Relaxed crystal structures

NaLaGeS4 (P21), relaxed in r2SCAN:
{"group": "P2_1", "cell": {"a": 6.687, "b": 6.901, "c": 8.141, "beta": 104.8}, "sites": [["Na", "2a", 0.2139, 0.905, 0.4402], ["La", "2a", 0.2744, 0.0462, 0.9473], ["Ge", "2a", 0.2691, 0.5082, 0.1942], ["S", "2a", 0.0908, 0.4585, 0.9265], ["S", "2a", 0.0583, 0.5218, 0.3598], ["S", "2a", 0.4945, 0.776, 0.7546], ["S", "2a", 0.4617, 0.7748, 0.224]]}

NaLaGeS4 (P21/m), relaxed in r2SCAN:
{"group": "P2_1/m", "cell": {"a": 6.666, "b": 6.673, "c": 8.033, "beta": 105.63}, "sites": [["Na", "2e", 0.2538, 0.25, 0.4406], ["La", "2e", 0.2697, 0.25, 0.9418], ["Ge", "2e", 0.7308, 0.25, 0.8005], ["S", "2e", 0.905, 0.25, 0.0793], ["S", "2e", 0.9353, 0.25, 0.6304], ["S", "4f", 0.5101, 0.5048, 0.7556]]}

NaSmGeS4 (P21), relaxed in r2SCAN:
{"group": "P2_1", "cell": {"a": 6.572, "b": 6.809, "c": 8.085, "beta": 105.1}, "sites": [["Na", "2a", 0.2131, 0.91, 0.4392], ["Sm", "2a", 0.2755, 0.0511, 0.9486], ["Ge", "2a", 0.2676, 0.5124, 0.1881], ["S", "2a", 0.0781, 0.4519, 0.9232], ["S", "2a", 0.0539, 0.5221, 0.3544], ["S", "2a", 0.4877, 0.7805, 0.7623], ["S", "2a", 0.4652, 0.7816, 0.2169]]}

NaAcGeS4 (P21), relaxed in r2SCAN:
{"group": "P2_1", "cell": {"a": 6.798, "b": 7.005, "c": 8.421, "beta": 101.3}, "sites": [["Na", "2a", 0.2305, 0.905, 0.4684], ["Ac", "2a", 0.2741, 0.0831, 0.9514], ["Ge", "2a", 0.2643, 0.5468, 0.1969], ["S", "2a", 0.1161, 0.509, 0.9382], ["S", "2a", 0.0423, 0.5621, 0.3533], ["S", "2a", 0.5096, 0.8143, 0.7571], ["S", "2a", 0.449, 0.811, 0.2265]]}

KAcSnS4 (P21), relaxed in r2SCAN:
{"group": "P2_1", "cell": {"a": 7.13, "b": 7.069, "c": 8.799, "beta": 107.09}, "sites": [["K", "2a", 0.2327, 0.915, 0.4339], ["Ac", "2a", 0.2716, -0.0984, 0.9424], ["Sn", "2a", 0.2703, 0.4328, 0.1886], ["S", "2a", 0.0681, 0.4971, 0.9217], ["S", "2a", 0.0666, 0.4452, 0.3561], ["S", "2a", 0.5221, 0.6608, 0.7822], ["S", "2a", 0.5175, 0.6742, 0.233]]}

NaAcGeSe4 (P21), relaxed in r2SCAN:
{"group": "P2_1", "cell": {"a": 7.062, "b": 7.282, "c": 8.685, "beta": 103.39}, "sites": [["Na", "2a", 0.2268, 0.905, 0.4539], ["Ac", "2a", 0.2719, 0.0626, 0.9472], ["Ge", "2a", 0.2707, 0.5276, 0.1966], ["Se", "2a", 0.1065, 0.4888, 0.9277], ["Se", "2a", 0.0555, 0.5422, 0.3638], ["Se", "2a", 0.4971, 0.7889, 0.7532], ["Se", "2a", 0.4638, 0.7963, 0.2319]]}

NaAcGeS4 (P21), relaxed in PBEsol:
{"group": "P2_1", "cell": {"a": 6.707, "b": 6.791, "c": 8.338, "beta": 103.19}, "sites": [["Na", "2a", 0.2317, 0.905, 0.4547], ["Ac", "2a", 0.2711, 0.0399, 0.9485], ["Ge", "2a", 0.2732, 0.5118, 0.2003], ["S", "2a", 0.1158, 0.4805, 0.9344], ["S", "2a", 0.0554, 0.5298, 0.3594], ["S", "2a", 0.5, 0.7685, 0.7539], ["S", "2a", 0.4689, 0.7794, 0.2334]]}

CsAcGeTe4 (P21), relaxed in r2SCAN:
{"group": "P2_1", "cell": {"a": 7.536, "b": 7.862, "c": 10.596, "beta": 110.26}, "sites": [["Cs", "2a", 0.2604, 0, 0.4387], ["Ac", "2a", 0.2637, 0.0158, 0.9468], ["Ge", "2a", 0.2993, 0.4813, 0.1762], ["Te", "2a", 0.0824, 0.4299, 0.9286], ["Te", "2a", 0.1139, 0.4844, 0.3392], ["Te", "2a", 0.4523, 0.7376, 0.7765], ["Te", "2a", 0.5008, 0.7564, 0.2098]]}

LiLaGeSe4 (P21), relaxed in PBEsol:
{"group": "P2_1", "cell": {"a": 6.665, "b": 7.191, "c": 8.007, "beta": 95.74}, "sites": [["Li", "2a", 0.2309, 0.79, 0.5051], ["La", "2a", 0.286, 0.0458, 0.9509], ["Ge", "2a", 0.239, 0.5047, 0.2034], ["Se", "2a", 0.1116, 0.4524, 0.9219], ["Se", "2a", 0.9816, 0.5455, 0.3797], ["Se", "2a", 0.5193, 0.7618, 0.751], ["Se", "2a", 0.4321, 0.7816, 0.2396]]}

LiLaGeSe4 (P21/m), relaxed in PBEsol:
{"group": "P2_1/m", "cell": {"a": 6.77, "b": 6.864, "c": 7.844, "beta": 102.17}, "sites": [["Li", "2e", 0.3475, 0.25, 0.479], ["La", "2e", 0.2676, 0.25, 0.9402], ["Ge", "2e", 0.7514, 0.25, 0.7936], ["Se", "2e", 0.898, 0.25, 0.0951], ["Se", "2e", 0.9701, 0.25, 0.6046], ["Se", "4f", 0.5147, 0.5103, 0.7436]]}

CsLaGeS4 (P21), relaxed in PBEsol:
{"group": "P2_1", "cell": {"a": 6.612, "b": 6.771, "c": 9.364, "beta": 108.33}, "sites": [["Cs", "2a", 0.2337, 0, 0.4358], ["La", "2a", 0.2678, 0.0216, 0.9506], ["Ge", "2a", 0.2876, 0.4903, 0.1717], ["S", "2a", 0.0849, 0.4389, 0.9351], ["S", "2a", 0.0921, 0.4936, 0.3222], ["S", "2a", 0.4716, 0.7493, 0.7866], ["S", "2a", 0.4876, 0.7602, 0.1988]]}

CsAcGeSe4 (P21), relaxed in r2SCAN:
{"group": "P2_1", "cell": {"a": 7.07, "b": 7.26, "c": 9.93, "beta": 108.76}, "sites": [["Cs", "2a", 0.2362, 0, 0.4352], ["Ac", "2a", 0.2649, 0.0194, 0.9495], ["Ge", "2a", 0.2954, 0.4902, 0.1784], ["Se", "2a", 0.098, 0.4523, 0.9367], ["Se", "2a", 0.1029, 0.4919, 0.3302], ["Se", "2a", 0.4694, 0.7475, 0.7788], ["Se", "2a", 0.4938, 0.7584, 0.2093]]}
